Relaxed crystal structures

Ba3ScSb3 (P21/c), relaxed in r2SCAN+rVV10:
{"group": "P2_1/c", "cell": {"a": 9.746, "b": 8.628, "c": 13.705, "beta": 99.29}, "sites": [["Ba", "4e", 0.0961, 0.2357, 0.0835], ["Ba", "4e", 0.2156, 0.7381, 0.2232], ["Ba", "4e", 0.4028, 0.178, 0.8808], ["Sc", "4e", 0.3234, 0.5806, 0.9616], ["Sb", "4e", 0.1054, 0.074, 0.3415], ["Sb", "4e", 0.2462, 0.6113, 0.4932], ["Sb", "4e", 0.4367, 0.0774, 0.6385]]}

Bi2O2(SO4) (C2/c), relaxed in r2SCAN+rVV10:
{"group": "C2/c", "cell": {"a": 14.187, "b": 4.198, "c": 8.146, "beta": 106.68}, "sites": [["Bi", "8f", 0.1675, -0.0055, 0.0833], ["S", "4e", 0, 0.4498, 0.25], ["O", "8f", 0.0069, 0.2444, 0.4008], ["O", "8f", 0.0904, 0.3551, 0.7852], ["O", "8f", 0.2476, 0.4757, 0.622]]}

CsBSe3 (P21/c), relaxed in r2SCAN+rVV10:
{"group": "P2_1/c", "cell": {"a": 7.515, "b": 12.747, "c": 6.162, "beta": 107.02}, "sites": [["Cs", "4e", 0.241, 0.0768, 0.2879], ["B", "4e", 0.2011, 0.7297, 0.1542], ["Se", "4e", 0.0437, 0.6935, 0.8315], ["Se", "4e", 0.2959, 0.5923, 0.3189], ["Se", "4e", 0.4382, 0.6824, 0.6622]]}

Cs2Se2 (Pbam), relaxed in r2SCAN+rVV10:
{"group": "Pbam", "cell": {"a": 5.838, "b": 10.995, "c": 4.616}, "sites": [["Cs", "4g", 0.1679, 0.1401, 0], ["Se", "4h", 0.1262, 0.4131, 0.5]]}
